Relaxed structures: InSe

Superlattices of InSe and AlSe were built with (110) interfaces. Each has n planes of In and then n of Al, and n was varied. Each stands free: its atoms and lattice relaxed, so the two kinds of layer share one in-plane lattice. The two pure crystals are given unstrained, in the same structure.

InSe (Fm-3m), relaxed in r2SCAN (our DFT code):
{"group": "Fm-3m", "cell": {"a": 5.861}, "sites": [["In", "4a", 0, 0, 0], ["Se", "4b", 0, 0, 0.5]]}

InSe (Fm-3m), relaxed in LDA (VASP):
{"group": "Fm-3m", "cell": {"a": 5.754}, "sites": [["In", "4a", 0, 0, 0], ["Se", "4b", 0, 0, 0.5]]}

InSe (Fm-3m), relaxed in rSCAN (GPAW):
{"group": "Fm-3m", "cell": {"a": 5.86}, "sites": [["In", "4a", 0, 0, 0], ["Se", "4b", 0, 0, 0.5]]}

InSe (Fm-3m), relaxed in MS-B86bl (VASP):
{"group": "Fm-3m", "cell": {"a": 5.882}, "sites": [["In", "4a", 0, 0, 0], ["Se", "4b", 0, 0, 0.5]]}

InSe (Fm-3m), relaxed in HSE06 (our DFT code):
{"group": "Fm-3m", "cell": {"a": 5.856}, "sites": [["In", "4a", 0, 0, 0], ["Se", "4b", 0, 0, 0.5]]}

AlInSe2 (P4/mmm), 1 + 1 superlattice, unstable to distortion according to a learned potential, relaxed in PBEsol (our DFT code):
{"group": "P4/mmm", "cell": {"a": 3.987, "c": 5.62}, "sites": [["Al", "1a", 0, 0, 0], ["In", "1d", 0.5, 0.5, 0.5], ["Se", "1b", 0, 0, 0.5], ["Se", "1c", 0.5, 0.5, 0]]}

AlInSe2 (P4/mmm), 1 + 1 superlattice, unstable to distortion according to a learned potential, relaxed in LDA (VASP):
{"group": "P4/mmm", "cell": {"a": 3.959, "c": 5.58}, "sites": [["Al", "1a", 0, 0, 0], ["In", "1d", 0.5, 0.5, 0.5], ["Se", "1b", 0, 0, 0.5], ["Se", "1c", 0.5, 0.5, 0]]}

AlInSe2 (P4/mmm), 1 + 1 superlattice, unstable to distortion according to a learned potential, relaxed in rSCAN (GPAW):
{"group": "P4/mmm", "cell": {"a": 4.02, "c": 5.662}, "sites": [["Al", "1a", 0, 0, 0], ["In", "1d", 0.5, 0.5, 0.5], ["Se", "1b", 0, 0, 0.5], ["Se", "1c", 0.5, 0.5, 0]]}

AlInSe2 (P4/mmm), 1 + 1 superlattice, unstable to distortion according to a learned potential, relaxed in MS-B86bl (VASP):
{"group": "P4/mmm", "cell": {"a": 4.029, "c": 5.678}, "sites": [["Al", "1a", 0, 0, 0], ["In", "1d", 0.5, 0.5, 0.5], ["Se", "1b", 0, 0, 0.5], ["Se", "1c", 0.5, 0.5, 0]]}

AlInSe2 (P4/mmm), 1 + 1 superlattice, unstable to distortion according to a learned potential, relaxed in HSE06 (our DFT code):
{"group": "P4/mmm", "cell": {"a": 4.017, "c": 5.635}, "sites": [["Al", "1a", 0, 0, 0], ["In", "1d", 0.5, 0.5, 0.5], ["Se", "1b", 0, 0, 0.5], ["Se", "1c", 0.5, 0.5, 0]]}

AlInSe2 (Pmmn), 2 + 2 superlattice, unstable to distortion according to a learned potential, relaxed in PBEsol (our DFT code):
{"group": "Pmmn", "origin": 2, "cell": {"a": 3.611, "b": 5.576, "c": 9.266}, "sites": [["Al", "2a", 0.25, 0.25, 0.0937], ["In", "2a", 0.25, 0.25, 0.6117], ["Se", "2b", 0.25, 0.75, 0.0987], ["Se", "2b", 0.25, 0.75, 0.7268]]}

AlInSe2 (Pmmn), 2 + 2 superlattice, unstable to distortion according to a learned potential, relaxed in MS-B86bl (VASP):
{"group": "Pmmn", "origin": 2, "cell": {"a": 3.642, "b": 5.688, "c": 9.804}, "sites": [["Al", "2a", 0.25, 0.25, 0.0916], ["In", "2a", 0.25, 0.25, 0.634], ["Se", "2b", 0.25, 0.75, 0.0905], ["Se", "2b", 0.25, 0.75, 0.7399]]}

AlInSe2 (Pmmn), 2 + 2 superlattice, unstable to distortion according to a learned potential, relaxed in HSE06 (our DFT code):
{"group": "Pmmn", "origin": 2, "cell": {"a": 3.624, "b": 5.641, "c": 9.697}, "sites": [["Al", "2a", 0.25, 0.25, 0.0916], ["In", "2a", 0.25, 0.25, 0.6295], ["Se", "2b", 0.25, 0.75, 0.0918], ["Se", "2b", 0.25, 0.75, 0.7388]]}

AlInSe2 (Pmmm), 3 + 3 superlattice, unstable to distortion according to a learned potential, relaxed in PBEsol (our DFT code):
{"group": "Pmmm", "cell": {"a": 3.653, "b": 5.629, "c": 13.384}, "sites": [["Al", "1f", 0.5, 0.5, 0], ["Al", "2q", 0, 0, 0.1482], ["In", "1c", 0, 0, 0.5], ["In", "2t", 0.5, 0.5, 0.3324], ["Se", "1b", 0.5, 0, 0], ["Se", "1g", 0, 0.5, 0.5], ["Se", "2r", 0, 0.5, 0.1295], ["Se", "2s", 0.5, 0, 0.2719]]}

AlInSe2 (Pmmm), 3 + 3 superlattice, unstable to distortion according to a learned potential, relaxed in MS-B86bl (VASP):
{"group": "Pmmm", "cell": {"a": 3.666, "b": 5.683, "c": 14.003}, "sites": [["Al", "1f", 0.5, 0.5, 0], ["Al", "2q", 0, 0, 0.1443], ["In", "1c", 0, 0, 0.5], ["In", "2t", 0.5, 0.5, 0.3343], ["Se", "1b", 0.5, 0, 0], ["Se", "1g", 0, 0.5, 0.5], ["Se", "2r", 0, 0.5, 0.1229], ["Se", "2s", 0.5, 0, 0.2611]]}

AlInSe2 (Pmmm), 3 + 3 superlattice, unstable to distortion according to a learned potential, relaxed in HSE06 (our DFT code):
{"group": "Pmmm", "cell": {"a": 3.644, "b": 5.673, "c": 13.916}, "sites": [["Al", "1f", 0.5, 0.5, 0], ["Al", "2q", 0, 0, 0.1443], ["In", "1c", 0, 0, 0.5], ["In", "2t", 0.5, 0.5, 0.3335], ["Se", "1b", 0.5, 0, 0], ["Se", "1g", 0, 0.5, 0.5], ["Se", "2r", 0, 0.5, 0.1231], ["Se", "2s", 0.5, 0, 0.261]]}

AlSe (Fm-3m), relaxed in r2SCAN (our DFT code):
{"group": "Fm-3m", "cell": {"a": 5.438}, "sites": [["Al", "4a", 0, 0, 0], ["Se", "4b", 0, 0, 0.5]]}

AlSe (Fm-3m), relaxed in PBEsol (our DFT code):
{"group": "Fm-3m", "cell": {"a": 5.398}, "sites": [["Al", "4a", 0, 0, 0], ["Se", "4b", 0, 0, 0.5]]}

AlSe (Fm-3m), relaxed in LDA (VASP):
{"group": "Fm-3m", "cell": {"a": 5.37}, "sites": [["Al", "4a", 0, 0, 0], ["Se", "4b", 0, 0, 0.5]]}

AlSe (Fm-3m), relaxed in rSCAN (GPAW):
{"group": "Fm-3m", "cell": {"a": 5.431}, "sites": [["Al", "4a", 0, 0, 0], ["Se", "4b", 0, 0, 0.5]]}

AlSe (Fm-3m), relaxed in MS-B86bl (VASP):
{"group": "Fm-3m", "cell": {"a": 5.439}, "sites": [["Al", "4a", 0, 0, 0], ["Se", "4b", 0, 0, 0.5]]}

AlSe (Fm-3m), relaxed in HSE06 (our DFT code):
{"group": "Fm-3m", "cell": {"a": 5.417}, "sites": [["Al", "4a", 0, 0, 0], ["Se", "4b", 0, 0, 0.5]]}
